Relaxed structures from a DFT study of Hf(OMe)4 adsorbed on bare RuO2(110)

They can include metastable forms and reference structures, such as a clean host or a free molecule. Learned potentials proposed many of the starting structures, and made any amorphous part.

A slab (C4H12HfO76Ru36, net moment 9.2 μB), relaxed in r2SCAN+rVV10 with the first 36 atoms held:
129
Lattice="11.253 0 0 -4.1649 10.4539 0 0 0 33" pbc="T T F"
O 0 0 5
O 8.683 1.742 5
O 6.114 3.484 5
O 3.544 5.227 5
O 0.975 6.969 5
O -1.594 8.711 5
O 2.367 0.725 6.229
Ru 4.341 0.871 6.229
Ru 9.967 0.871 6.229
O 6.316 1.017 6.229
O -0.202 2.467 6.229
Ru 1.772 2.613 6.229
Ru 7.398 2.613 6.229
O 3.747 2.759 6.229
O 8.481 4.21 6.229
Ru -0.797 4.356 6.229
Ru 4.829 4.356 6.229
O 1.177 4.501 6.229
O 5.911 5.952 6.229
Ru 2.26 6.098 6.229
Ru 7.886 6.098 6.229
O -1.392 6.244 6.229
O 3.342 7.694 6.229
Ru -0.31 7.84 6.229
Ru 5.316 7.84 6.229
O 7.29 7.986 6.229
O 0.773 9.436 6.229
Ru -2.879 9.582 6.229
Ru 2.747 9.582 6.229
O 4.721 9.728 6.229
O 0 0 7.457
O 8.683 1.742 7.457
O 6.114 3.484 7.457
O 3.544 5.227 7.457
O 0.975 6.969 7.457
O -1.594 8.711 7.457
O 4.347 0.876 8.1
O 1.772 2.619 8.103
O -0.797 4.361 8.108
O 7.891 6.1 8.108
O 5.322 7.842 8.103
O 2.75 9.589 8.1
Ru 5.629 0.003 9.33
Ru 3.061 1.748 9.32
Ru 0.476 3.495 9.337
Ru -2.08 5.229 9.349
Ru 6.616 6.962 9.337
Ru 4.036 8.717 9.32
Ru 0.005 0.003 9.416
O 1.977 0.154 9.359
O 6.711 1.598 9.386
Ru 8.686 1.746 9.42
O -0.594 1.891 9.378
O 4.14 3.345 9.388
Ru 6.117 3.488 9.42
O 8.09 3.633 9.376
O 1.57 5.083 9.379
Ru 3.546 5.232 9.417
O 5.521 5.374 9.378
O -0.998 6.825 9.389
Ru 0.982 6.971 9.4
O 2.956 7.12 9.36
O 7.686 8.566 9.379
Ru -1.595 8.719 9.4
O 0.383 8.862 9.373
O 5.12 10.311 9.388
O 4.344 0.879 10.569
O 1.771 2.604 10.558
O -0.804 4.338 10.602
O 7.873 6.086 10.602
O 5.309 7.835 10.558
O 2.753 9.588 10.569
O 8.692 1.752 11.345
O 6.121 3.496 11.345
O 1.025 6.975 11.31
O -1.608 8.761 11.311
O 0.022 0.015 11.353
O 3.551 5.253 11.353
Ru 4.351 0.888 12.426
Ru 1.788 2.61 12.407
Ru 5.307 7.853 12.407
Ru 2.759 9.597 12.426
Ru -0.78 4.358 12.518
O 1.198 4.475 12.541
Ru 7.882 6.115 12.518
Ru -0.271 7.897 12.505
O 7.259 7.995 12.542
O 0.795 9.469 12.537
O 6.312 1.011 12.638
O -0.175 2.484 12.615
O 3.745 2.751 12.61
O 8.5 4.238 12.587
O 5.917 5.984 12.615
O -1.376 6.267 12.59
O 4.714 9.724 12.61
O 2.393 0.734 12.667
Ru 9.977 0.883 12.663
Ru 7.416 2.638 12.664
Ru 4.837 4.368 12.664
Ru 2.254 6.09 12.656
O 3.341 7.721 12.667
Ru -2.885 9.574 12.657
O 8.698 1.757 13.779
O 6.123 3.503 13.779
O 3.533 5.218 13.777
O 0.87 6.884 13.823
O -1.635 8.584 13.822
O 7.085 10.44 13.777
O -0.689 4.642 14.506
O 8.113 6.303 14.506
Hf -1.035 6.77 14.984
H 1.092 3.736 15.072
H 6.601 7.608 15.071
H 0.1 10.035 15.149
H -0.385 2.728 15.22
H 6.229 5.859 15.225
H 1.574 9.035 15.15
C 0.022 3.735 15.332
C 7.006 6.618 15.334
C 0.672 9.292 15.736
O -0.091 8.169 16.008
H -0.085 4.06 16.368
H 7.349 6.645 16.369
O -1.5 6.078 16.736
H 0.996 9.771 16.665
C -1.301 6.372 18.09
H -0.697 7.278 18.205
H -0.792 5.539 18.588
H -2.265 6.52 18.591

A slab (C4H12HfO76Ru36, net moment 9.3 μB), relaxed in r2SCAN+rVV10 with the first 36 atoms held:
129
Lattice="11.253 0 0 -4.1649 10.4539 0 0 0 33" pbc="T T F"
O 0 0 5
O 8.683 1.742 5
O 6.114 3.484 5
O 3.544 5.227 5
O 0.975 6.969 5
O -1.594 8.711 5
O 2.367 0.725 6.229
Ru 4.341 0.871 6.229
Ru 9.967 0.871 6.229
O 6.316 1.017 6.229
O -0.202 2.467 6.229
Ru 1.772 2.613 6.229
Ru 7.398 2.613 6.229
O 3.747 2.759 6.229
O 8.481 4.21 6.229
Ru -0.797 4.356 6.229
Ru 4.829 4.356 6.229
O 1.177 4.501 6.229
O 5.911 5.952 6.229
Ru 2.26 6.098 6.229
Ru 7.886 6.098 6.229
O -1.392 6.244 6.229
O 3.342 7.694 6.229
Ru -0.31 7.84 6.229
Ru 5.316 7.84 6.229
O 7.29 7.986 6.229
O 0.773 9.436 6.229
Ru -2.879 9.582 6.229
Ru 2.747 9.582 6.229
O 4.721 9.728 6.229
O 0 0 7.457
O 8.683 1.742 7.457
O 6.114 3.484 7.457
O 3.544 5.227 7.457
O 0.975 6.969 7.457
O -1.594 8.711 7.457
O 4.342 0.876 8.107
O 1.777 2.616 8.107
O -0.791 4.358 8.103
O 7.889 6.106 8.1
O 5.322 7.846 8.1
O 2.747 9.589 8.103
Ru 5.615 0.011 9.337
Ru 3.059 1.745 9.346
Ru 0.502 3.478 9.337
Ru -2.078 5.232 9.32
Ru 6.603 6.972 9.33
Ru 4.035 8.717 9.32
Ru 0.003 0.004 9.42
O 1.977 0.148 9.375
O 6.709 1.599 9.379
Ru 8.685 1.748 9.416
O -0.592 1.89 9.378
O 4.141 3.341 9.389
Ru 6.121 3.487 9.401
O 8.095 3.636 9.359
O 1.573 5.082 9.379
Ru 3.544 5.234 9.401
O 5.522 5.378 9.373
O -0.994 6.826 9.388
Ru 0.98 6.973 9.416
O 2.952 7.124 9.359
O 7.685 8.568 9.387
Ru -1.592 8.715 9.42
O 0.38 8.861 9.378
O 5.115 10.314 9.388
O 4.332 0.857 10.6
O 1.763 2.599 10.6
O -0.807 4.352 10.556
O 7.891 6.102 10.57
O 5.318 7.847 10.57
O 2.747 9.573 10.556
O 0.008 0.013 11.347
O 6.162 3.493 11.314
O 3.534 5.274 11.314
O -1.585 8.723 11.347
O 8.689 1.77 11.351
O 0.999 6.984 11.351
Ru -0.808 4.37 12.405
Ru 7.9 6.114 12.426
Ru 5.326 7.859 12.426
Ru 2.764 9.578 12.405
Ru 4.361 0.867 12.513
O 6.336 0.99 12.526
Ru 1.762 2.629 12.513
Ru 4.869 4.414 12.514
O 1.145 4.51 12.525
O 5.935 5.986 12.547
O 2.387 0.753 12.598
O -0.201 2.501 12.607
O 3.761 2.78 12.633
O -1.399 6.241 12.608
O 7.288 7.981 12.635
O 0.803 9.45 12.607
O 4.721 9.722 12.607
Ru 9.974 0.885 12.663
Ru 7.39 2.607 12.662
O 8.48 4.239 12.672
Ru 2.256 6.088 12.662
O 3.369 7.704 12.672
Ru -0.299 7.851 12.663
Ru -2.863 9.607 12.663
O 0.007 0.022 13.777
O 8.664 1.734 13.781
O 6.014 3.394 13.823
O 3.498 5.101 13.822
O 0.974 6.948 13.782
O -1.576 8.726 13.777
O 4.484 1.122 14.505
O 1.952 2.838 14.505
H 6.331 0.258 14.911
H 0.461 4.228 14.908
Hf 4.067 3.232 14.988
C 5.295 0.264 15.289
H 0.066 2.517 15.282
C 0.856 3.272 15.289
H 6.677 5.499 15.251
H 5.2 6.497 15.25
H 0.726 9.703 15.276
C 5.76 5.735 15.82
O 4.993 4.599 16.026
H 2.409 0.751 16.227
H 5.32 0.641 16.312
H 1.198 3.443 16.311
O 3.531 2.441 16.683
H 6.056 6.173 16.778
C 2.779 1.328 17.084
H 3.387 0.666 17.71
H 1.919 1.646 17.684

A slab (C4H12HfO76Ru36, net moment 9.2 μB), relaxed in r2SCAN+rVV10 with the first 36 atoms held:
129
Lattice="11.253 0 0 -4.1649 10.4539 0 0 0 33" pbc="T T F"
O 0 0 5
O 8.683 1.742 5
O 6.114 3.484 5
O 3.544 5.227 5
O 0.975 6.969 5
O -1.594 8.711 5
O 2.367 0.725 6.229
Ru 4.341 0.871 6.229
Ru 9.967 0.871 6.229
O 6.316 1.017 6.229
O -0.202 2.467 6.229
Ru 1.772 2.613 6.229
Ru 7.398 2.613 6.229
O 3.747 2.759 6.229
O 8.481 4.21 6.229
Ru -0.797 4.356 6.229
Ru 4.829 4.356 6.229
O 1.177 4.501 6.229
O 5.911 5.952 6.229
Ru 2.26 6.098 6.229
Ru 7.886 6.098 6.229
O -1.392 6.244 6.229
O 3.342 7.694 6.229
Ru -0.31 7.84 6.229
Ru 5.316 7.84 6.229
O 7.29 7.986 6.229
O 0.773 9.436 6.229
Ru -2.879 9.582 6.229
Ru 2.747 9.582 6.229
O 4.721 9.728 6.229
O 0 0 7.457
O 8.683 1.742 7.457
O 6.114 3.484 7.457
O 3.544 5.227 7.457
O 0.975 6.969 7.457
O -1.594 8.711 7.457
O 4.343 0.877 8.106
O 1.777 2.617 8.106
O -0.791 4.36 8.102
O 7.89 6.106 8.099
O 5.323 7.847 8.099
O 2.749 9.59 8.102
Ru 5.617 0.011 9.335
Ru 3.06 1.746 9.344
Ru 0.501 3.479 9.335
Ru -2.078 5.232 9.319
Ru 6.604 6.973 9.327
Ru 4.036 8.717 9.319
Ru 0.004 0.005 9.419
O 1.978 0.15 9.373
O 6.709 1.6 9.381
Ru 8.685 1.749 9.419
O -0.593 1.891 9.377
O 4.142 3.342 9.389
Ru 6.121 3.489 9.404
O 8.096 3.636 9.359
O 1.574 5.082 9.382
Ru 3.546 5.235 9.404
O 5.523 5.379 9.371
O -0.993 6.827 9.39
Ru 0.981 6.973 9.418
O 2.952 7.124 9.359
O 7.686 8.569 9.387
Ru -1.591 8.716 9.42
O 0.382 8.861 9.377
O 5.115 10.315 9.39
O 4.334 0.855 10.594
O 1.761 2.6 10.594
O -0.806 4.352 10.556
O 7.889 6.101 10.569
O 5.319 7.844 10.569
O 2.747 9.573 10.556
O 0.011 0.017 11.346
O 6.166 3.502 11.317
O 3.541 5.281 11.317
O -1.582 8.728 11.346
O 8.691 1.775 11.354
O 1.003 6.988 11.354
Ru -0.806 4.372 12.404
Ru 7.902 6.119 12.422
Ru 5.33 7.862 12.422
Ru 2.766 9.581 12.404
Ru 4.363 0.874 12.505
O 6.338 0.995 12.522
Ru 1.767 2.634 12.505
Ru 4.868 4.412 12.527
O 1.149 4.513 12.523
O 2.39 0.758 12.594
O -0.198 2.505 12.608
O 3.762 2.782 12.583
O 5.938 5.99 12.592
O -1.397 6.245 12.604
O 7.292 7.987 12.629
O 0.806 9.455 12.608
O 4.724 9.724 12.604
Ru 9.978 0.889 12.662
Ru 7.389 2.613 12.662
O 8.481 4.243 12.674
Ru 2.263 6.088 12.663
O 3.373 7.706 12.674
Ru -0.296 7.856 12.662
Ru -2.859 9.613 12.664
O 0.014 0.026 13.779
O 8.669 1.734 13.778
O 6 3.388 13.833
O 3.497 5.085 13.832
O 0.974 6.953 13.778
O -1.576 8.732 13.779
O 4.476 1.131 14.503
O 1.965 2.831 14.502
H 6.331 0.29 14.909
H 0.487 4.232 14.914
Hf 4.064 3.229 15.009
C 5.295 0.279 15.284
H 0.071 2.52 15.265
C 0.867 3.267 15.286
H 0.739 9.713 15.263
H 2.362 0.752 16.113
O 4.936 4.521 16.146
H 5.309 0.647 16.311
H 1.205 3.417 16.313
O 3.501 2.396 16.698
C 2.733 1.263 17.01
C 5.15 4.814 17.495
H 3.329 0.548 17.59
H 1.873 1.546 17.627
H 6.222 4.808 17.719
H 4.758 5.809 17.733
H 4.651 4.074 18.132

A slab (C4H12HfO76Ru36, net moment 4.8 μB), relaxed in rev-vdW-DF2 with the first 36 atoms held:
129
Lattice="11.316 0 0 -4.1882 10.5124 0 0 0 33.1848" pbc="T T F"
O 0 0 5.028
O 8.732 1.752 5.028
O 6.148 3.503 5.028
O 3.564 5.256 5.028
O 0.981 7.008 5.028
O -1.603 8.76 5.028
O 2.38 0.729 6.264
Ru 4.365 0.876 6.264
Ru 10.023 0.876 6.264
O 6.351 1.023 6.264
O -0.203 2.481 6.264
Ru 1.782 2.628 6.264
Ru 7.439 2.628 6.264
O 3.768 2.775 6.264
O 8.528 4.234 6.264
Ru -0.802 4.38 6.264
Ru 4.856 4.38 6.264
O 1.184 4.526 6.264
O 5.944 5.985 6.264
Ru 2.273 6.132 6.264
Ru 7.93 6.132 6.264
O -1.4 6.279 6.264
O 3.361 7.737 6.264
Ru -0.312 7.884 6.264
Ru 5.346 7.884 6.264
O 7.331 8.031 6.264
O 0.777 9.489 6.264
Ru -2.895 9.636 6.264
Ru 2.762 9.636 6.264
O 4.747 9.783 6.264
O 0 0 7.499
O 8.732 1.752 7.499
O 6.148 3.503 7.499
O 3.564 5.256 7.499
O 0.981 7.008 7.499
O -1.603 8.76 7.499
O 4.372 0.883 8.158
O 1.786 2.635 8.162
O -0.8 4.385 8.168
O 7.934 6.136 8.168
O 5.352 7.89 8.162
O 2.767 9.644 8.158
Ru 5.661 0.003 9.378
O 1.983 0.147 9.412
O 6.754 1.616 9.437
Ru 3.077 1.757 9.37
O -0.603 1.894 9.427
O 4.169 3.372 9.441
Ru 0.479 3.513 9.386
O 8.133 3.649 9.427
O 1.585 5.12 9.435
Ru -2.09 5.262 9.395
O 5.547 5.397 9.427
O -0.999 6.87 9.431
Ru 0.985 7.01 9.439
Ru 6.651 7.001 9.386
O 2.967 7.152 9.412
O 7.735 8.623 9.435
Ru -1.603 8.765 9.439
Ru 4.059 8.765 9.371
O 0.381 8.905 9.417
O 5.154 10.377 9.441
Ru 0.004 0.004 9.46
Ru 8.734 1.757 9.457
Ru 6.153 3.507 9.457
Ru 3.567 5.261 9.46
O 4.37 0.882 10.606
O 1.779 2.62 10.595
O -0.806 4.368 10.638
O 7.921 6.124 10.639
O 5.341 7.878 10.596
O 2.767 9.642 10.606
O 0.014 0.029 11.406
O 8.747 1.773 11.391
O 6.163 3.525 11.391
O 3.588 5.28 11.407
O 1.028 7.016 11.36
O -1.614 8.806 11.36
Ru 4.384 0.902 12.488
Ru 1.803 2.636 12.471
Ru 5.347 7.905 12.473
Ru 2.781 9.663 12.489
O 6.353 1.024 12.641
O -0.162 2.519 12.645
O 3.765 2.772 12.63
O 8.569 4.29 12.632
Ru -0.774 4.402 12.565
O 1.2 4.51 12.556
O 5.966 6.037 12.647
Ru 7.942 6.165 12.566
O -1.376 6.313 12.589
Ru -0.261 7.958 12.563
O 7.311 8.039 12.559
O 0.809 9.537 12.567
O 4.747 9.779 12.63
O 2.418 0.747 12.664
Ru 10.038 0.905 12.698
Ru 7.468 2.669 12.71
Ru 4.879 4.403 12.698
Ru 2.269 6.14 12.68
O 3.364 7.778 12.665
Ru -2.887 9.636 12.68
O 8.741 1.769 13.807
O 6.161 3.518 13.807
O 3.552 5.245 13.771
O 7.123 10.496 13.771
O 0.871 6.94 13.858
O -1.627 8.633 13.857
O -0.669 4.705 14.569
O 8.189 6.37 14.573
H 1.156 3.835 15.106
Hf -1.016 6.843 15.053
H 6.689 7.72 15.121
H 1.607 9.14 15.178
H 0.116 10.14 15.178
H -0.309 2.793 15.288
H 6.286 5.966 15.293
C 0.082 3.817 15.387
C 7.082 6.718 15.395
C 0.698 9.396 15.773
O -0.059 8.268 16.058
H -0.011 4.144 16.433
H 7.422 6.752 16.441
H 1.029 9.89 16.703
O -1.455 6.169 16.829
C -1.225 6.451 18.186
H -0.61 7.361 18.294
H -0.703 5.607 18.67
H -2.183 6.602 18.713

A slab (C4H12HfO76Ru36, net moment 6.9 μB), relaxed in vdW-DF2 with the first 36 atoms held:
129
Lattice="11.6063 0 0 -4.2956 10.7821 0 0 0 34.0362" pbc="T T F"
O 0 0 5.157
O 8.956 1.797 5.157
O 6.306 3.593 5.157
O 3.655 5.391 5.157
O 1.006 7.188 5.157
O -1.644 8.985 5.157
O 2.441 0.748 6.425
Ru 4.477 0.898 6.425
Ru 10.28 0.898 6.425
O 6.514 1.049 6.425
O -0.208 2.545 6.425
Ru 1.828 2.695 6.425
Ru 7.63 2.695 6.425
O 3.865 2.846 6.425
O 8.747 4.342 6.425
Ru -0.822 4.493 6.425
Ru 4.981 4.493 6.425
O 1.214 4.642 6.425
O 6.097 6.139 6.425
Ru 2.331 6.29 6.425
Ru 8.134 6.29 6.425
O -1.436 6.44 6.425
O 3.447 7.936 6.425
Ru -0.32 8.086 6.425
Ru 5.483 8.086 6.425
O 7.519 8.237 6.425
O 0.797 9.732 6.425
Ru -2.969 9.883 6.425
Ru 2.833 9.883 6.425
O 4.869 10.034 6.425
O 0 0 7.691
O 8.956 1.797 7.691
O 6.306 3.593 7.691
O 3.655 5.391 7.691
O 1.006 7.188 7.691
O -1.644 8.985 7.691
O 4.483 0.904 8.367
O 1.831 2.702 8.371
O -0.82 4.497 8.38
O 8.137 6.293 8.38
O 5.489 8.091 8.371
O 2.837 9.89 8.367
Ru 5.805 0.002 9.623
Ru 3.155 1.802 9.614
Ru 0.49 3.603 9.633
Ru -2.143 5.397 9.646
Ru 6.822 7.179 9.632
Ru 4.162 8.989 9.614
Ru 0.003 0.004 9.703
O 2.034 0.154 9.655
O 6.925 1.654 9.679
Ru 8.958 1.802 9.702
O -0.617 1.946 9.672
O 4.274 3.453 9.682
Ru 6.311 3.597 9.702
O 8.344 3.746 9.672
O 1.622 5.248 9.676
Ru 3.658 5.395 9.703
O 5.692 5.537 9.672
O -1.027 7.043 9.677
Ru 1.012 7.189 9.684
O 3.046 7.337 9.655
O 7.931 8.84 9.676
Ru -1.647 8.991 9.684
O 0.391 9.135 9.662
O 5.282 10.639 9.682
O 4.481 0.901 10.888
O 1.824 2.687 10.877
O -0.826 4.479 10.925
O 8.123 6.281 10.924
O 5.477 8.08 10.877
O 2.835 9.887 10.888
O 0.017 0.022 11.693
O 8.968 1.816 11.681
O 6.32 3.612 11.68
O 3.671 5.414 11.692
O 1.051 7.196 11.652
O -1.654 9.03 11.652
Ru 4.492 0.92 12.811
Ru 1.846 2.696 12.793
Ru 5.478 8.104 12.792
Ru 2.848 9.904 12.811
Ru -0.798 4.509 12.9
O 1.23 4.617 12.903
Ru 8.139 6.318 12.899
O -1.415 6.471 12.931
Ru -0.273 8.155 12.886
O 7.491 8.242 12.902
O 0.822 9.77 12.912
O 2.479 0.76 13.006
Ru 10.294 0.92 13.028
O 6.51 1.042 12.989
O -0.168 2.574 12.982
Ru 7.655 2.73 13.049
O 3.858 2.838 12.965
O 8.783 4.394 12.967
Ru 4.997 4.511 13.027
O 6.109 6.187 12.981
Ru 2.322 6.289 13.023
O 3.445 7.974 13.005
Ru -2.966 9.875 13.024
O 4.865 10.025 12.965
O 3.647 5.387 14.132
O 7.312 10.772 14.133
O 8.965 1.821 14.166
O 6.325 3.611 14.165
O 0.877 7.12 14.217
O -1.658 8.84 14.224
O -0.697 4.832 14.959
O 8.397 6.532 14.956
Hf -1.069 6.982 15.479
H 1.025 3.809 15.587
H 6.824 7.775 15.578
H -0.51 2.888 15.688
H 6.511 6.012 15.677
H 1.613 9.284 15.727
H 0.152 10.307 15.749
C -0.047 3.866 15.822
C 7.26 6.794 15.814
C 0.71 9.537 16.305
O -0.092 8.39 16.522
H 7.607 6.795 16.847
H -0.17 4.195 16.853
O -1.568 6.274 17.258
H 1.021 9.959 17.265
C -1.371 6.562 18.643
H -0.744 7.45 18.763
H -0.889 5.709 19.133
H -2.338 6.733 19.126
